Relaxed surfaces of Mo6C8Ti2V2ZnGe3 (Aem2)

Miller indices refer to the conventional cell with roughly a = 16.6 Å, b = 5.9 Å, c = 10.3 Å. A slab's termination, or an adsorbate's site, needn't be the most stable one. Unless it was free, the lattice is the bulk crystal's, which may come from another functional.

A (100) slab (16 C, 6 Ge, 12 Mo, 4 Ti, 4 V and 2 Zn atoms), relaxed in r2SCAN:
44
Lattice="6.0223 0 0 -3.0113 5.2154 0 0 0 28.7737" pbc="T T F"
Ge 3.707 1.243 7.198
Ge 0.807 1.273 7.217
Ge -0.729 3.991 7.198
Zn 2.217 3.935 7.37
Mo 2.267 0.43 9.437
Mo 3.809 3.016 9.405
Mo 5.27 0.484 9.452
Mo 0.711 3.017 9.452
C -0.765 2.18 10.646
C 2.273 2.177 10.601
C -2.254 4.766 10.601
C 0.751 4.782 10.607
V 3.76 1.317 11.785
V -0.767 3.908 11.785
Ti 0.757 1.302 11.866
Ti 2.258 3.911 11.85
C 2.286 0.418 13.066
C 5.247 0.447 13.09
C 3.79 3.027 13.065
C 0.731 3.055 13.09
Mo -0.753 2.173 14.387
Mo 2.264 2.17 14.387
Mo -2.252 4.777 14.387
Mo 0.752 4.781 14.386
C 2.284 0.42 15.709
C 5.248 0.448 15.684
C 3.792 3.026 15.708
C 0.731 3.055 15.684
Ti 0.753 1.304 16.924
Ti 2.262 3.909 16.907
V 3.75 1.301 16.988
V -0.757 3.925 16.988
C 0.74 4.788 18.128
C -0.754 2.174 18.167
C 2.263 2.158 18.173
C -2.243 4.785 18.173
Mo 5.227 0.409 19.322
Mo 3.772 3.037 19.336
Mo 0.753 3.091 19.322
Mo 2.304 0.408 19.368
Zn 0.712 1.327 21.404
Ge 3.788 1.384 21.576
Ge -0.81 3.851 21.576
Ge 2.312 3.88 21.557

A (100) slab with F added as an adsorbate (16 C, 1 F, 6 Ge, 12 Mo, 4 Ti, 4 V and 2 Zn atoms), relaxed in r2SCAN with the first 24 atoms held:
45
Lattice="3.011 5.2154 0 -6.0223 0 0 0 0 28.7737" pbc="T T F"
Ge -2.315 1.243 5.948
Ge -0.729 3.991 5.948
Ge -5.216 1.273 5.967
Zn 2.217 3.935 6.12
Mo -3.756 0.43 8.187
Mo -0.752 0.484 8.202
Mo -2.213 3.016 8.155
Mo 0.711 3.017 8.202
C -3.749 2.177 9.351
C -0.765 2.18 9.396
C -2.254 4.766 9.351
C 0.751 4.782 9.357
V -2.263 1.317 10.535
V -0.767 3.908 10.535
Ti -5.266 1.302 10.616
Ti 2.258 3.911 10.6
C -3.736 0.418 11.816
C -0.775 0.447 11.84
C -2.232 3.027 11.815
C 0.731 3.055 11.84
Mo -3.758 2.17 13.137
Mo -0.753 2.173 13.137
Mo -2.252 4.777 13.137
Mo 0.752 4.781 13.136
C -0.773 0.449 14.434
C 0.732 3.054 14.435
C -3.74 0.418 14.457
C -2.229 3.028 14.459
Ti -5.269 1.304 15.665
V -2.256 1.299 15.728
Ti -3.759 3.912 15.652
V -0.76 3.923 15.732
C -3.752 2.161 16.912
C -0.758 2.171 16.919
C -2.244 4.782 16.926
C 0.743 4.787 16.871
Mo -3.709 0.427 18.106
Mo -0.797 0.407 18.07
Mo -2.262 3.029 18.123
Mo 0.766 3.091 18.066
Ge -0.692 3.928 20.028
Zn 0.733 1.316 20.124
Ge -2.266 1.377 20.332
Ge -3.728 3.837 20.321
F -0.746 3.93 21.774

A (100) slab with F added as an adsorbate (16 C, 1 F, 6 Ge, 12 Mo, 4 Ti, 4 V and 2 Zn atoms), relaxed in r2SCAN with the first 24 atoms held:
45
Lattice="3.011 5.2154 0 -6.0223 0 0 0 0 28.7737" pbc="T T F"
Ge -2.315 1.243 5.948
Ge -0.729 3.991 5.948
Ge -5.216 1.273 5.967
Zn 2.217 3.935 6.12
Mo -3.756 0.43 8.187
Mo -0.752 0.484 8.202
Mo -2.213 3.016 8.155
Mo 0.711 3.017 8.202
C -3.749 2.177 9.351
C -0.765 2.18 9.396
C -2.254 4.766 9.351
C 0.751 4.782 9.357
V -2.263 1.317 10.535
V -0.767 3.908 10.535
Ti -5.266 1.302 10.616
Ti 2.258 3.911 10.6
C -3.736 0.418 11.816
C -0.775 0.447 11.84
C -2.232 3.027 11.815
C 0.731 3.055 11.84
Mo -3.758 2.17 13.137
Mo -0.753 2.173 13.137
Mo -2.252 4.777 13.137
Mo 0.752 4.781 13.136
C -0.775 0.447 14.431
C 0.731 3.055 14.431
C -3.737 0.419 14.458
C -2.231 3.026 14.459
V -2.272 1.306 15.745
Ti 0.753 1.304 15.663
Ti -3.762 3.91 15.659
V -0.762 3.922 15.745
C -3.746 2.168 16.919
C -0.769 2.182 16.915
C -2.245 4.768 16.919
C 0.741 4.787 16.892
Mo -3.745 0.424 18.103
Mo -0.762 0.428 18.064
Mo -2.252 3.039 18.122
Mo 0.754 3.054 18.064
Zn 0.709 1.329 20.234
Ge -2.256 1.207 20.32
Ge -0.668 3.958 20.32
Ge 2.185 3.954 20.308
F -5.164 1.243 22.009

A (100) slab with F added as an adsorbate (16 C, 1 F, 6 Ge, 12 Mo, 4 Ti, 4 V and 2 Zn atoms), relaxed in r2SCAN with the first 24 atoms held:
45
Lattice="3.011 5.2154 0 -6.0223 0 0 0 0 28.7737" pbc="T T F"
Ge -2.315 1.243 5.948
Ge -0.729 3.991 5.948
Ge -5.216 1.273 5.967
Zn 2.217 3.935 6.12
Mo -3.756 0.43 8.187
Mo -0.752 0.484 8.202
Mo -2.213 3.016 8.155
Mo 0.711 3.017 8.202
C -3.749 2.177 9.351
C -0.765 2.18 9.396
C -2.254 4.766 9.351
C 0.751 4.782 9.357
V -2.263 1.317 10.535
V -0.767 3.908 10.535
Ti -5.266 1.302 10.616
Ti 2.258 3.911 10.6
C -3.736 0.418 11.816
C -0.775 0.447 11.84
C -2.232 3.027 11.815
C 0.731 3.055 11.84
Mo -3.758 2.17 13.137
Mo -0.753 2.173 13.137
Mo -2.252 4.777 13.137
Mo 0.752 4.781 13.136
C -0.775 0.448 14.43
C 0.733 3.055 14.43
C -3.735 0.419 14.459
C -2.232 3.023 14.459
V -2.268 1.312 15.73
Ti 0.752 1.309 15.665
Ti -3.764 3.909 15.661
V -0.758 3.922 15.748
C -3.74 2.166 16.922
C -0.761 2.184 16.921
C -2.236 4.775 16.91
C 0.732 4.773 16.896
Mo -0.774 0.437 18.032
Mo -3.753 0.421 18.106
Mo -2.242 3.042 18.114
Mo 0.771 3.057 18.092
Ge -2.164 1.24 20.215
Zn -5.529 0.606 20.311
Ge -0.624 3.927 20.26
Ge -4.042 3.303 20.711
F -4.906 1.706 21.729

A (100) slab (16 C, 6 Ge, 12 Mo, 4 Ti, 4 V and 2 Zn atoms), relaxed in r2SCAN with the first 24 atoms held:
44
Lattice="3.011 5.2154 0 -6.0223 0 0 0 0 28.7737" pbc="T T F"
Ge -2.315 1.243 5.948
Ge -0.729 3.991 5.948
Ge -5.216 1.273 5.967
Zn 2.217 3.935 6.12
Mo -3.756 0.43 8.187
Mo -0.752 0.484 8.202
Mo -2.213 3.016 8.155
Mo 0.711 3.017 8.202
C -3.749 2.177 9.351
C -0.765 2.18 9.396
C -2.254 4.766 9.351
C 0.751 4.782 9.357
V -2.263 1.317 10.535
V -0.767 3.908 10.535
Ti -5.266 1.302 10.616
Ti 2.258 3.911 10.6
C -3.736 0.418 11.816
C -0.775 0.447 11.84
C -2.232 3.027 11.815
C 0.731 3.055 11.84
Mo -3.758 2.17 13.137
Mo -0.753 2.173 13.137
Mo -2.252 4.777 13.137
Mo 0.752 4.781 13.136
C -0.775 0.447 14.434
C 0.731 3.055 14.434
C -3.738 0.419 14.459
C -2.23 3.026 14.458
Ti -5.269 1.304 15.672
V -2.271 1.302 15.741
Ti -3.76 3.91 15.658
V -0.758 3.925 15.738
C -3.76 2.158 16.922
C -0.754 2.173 16.918
C -2.243 4.785 16.922
C 0.74 4.788 16.88
Mo -3.718 0.41 18.119
Mo -0.792 0.409 18.075
Mo -2.249 3.037 18.086
Mo 0.754 3.09 18.072
Zn 0.712 1.335 20.158
Ge -2.237 1.392 20.331
Ge -3.702 3.874 20.314
Ge -0.817 3.855 20.331
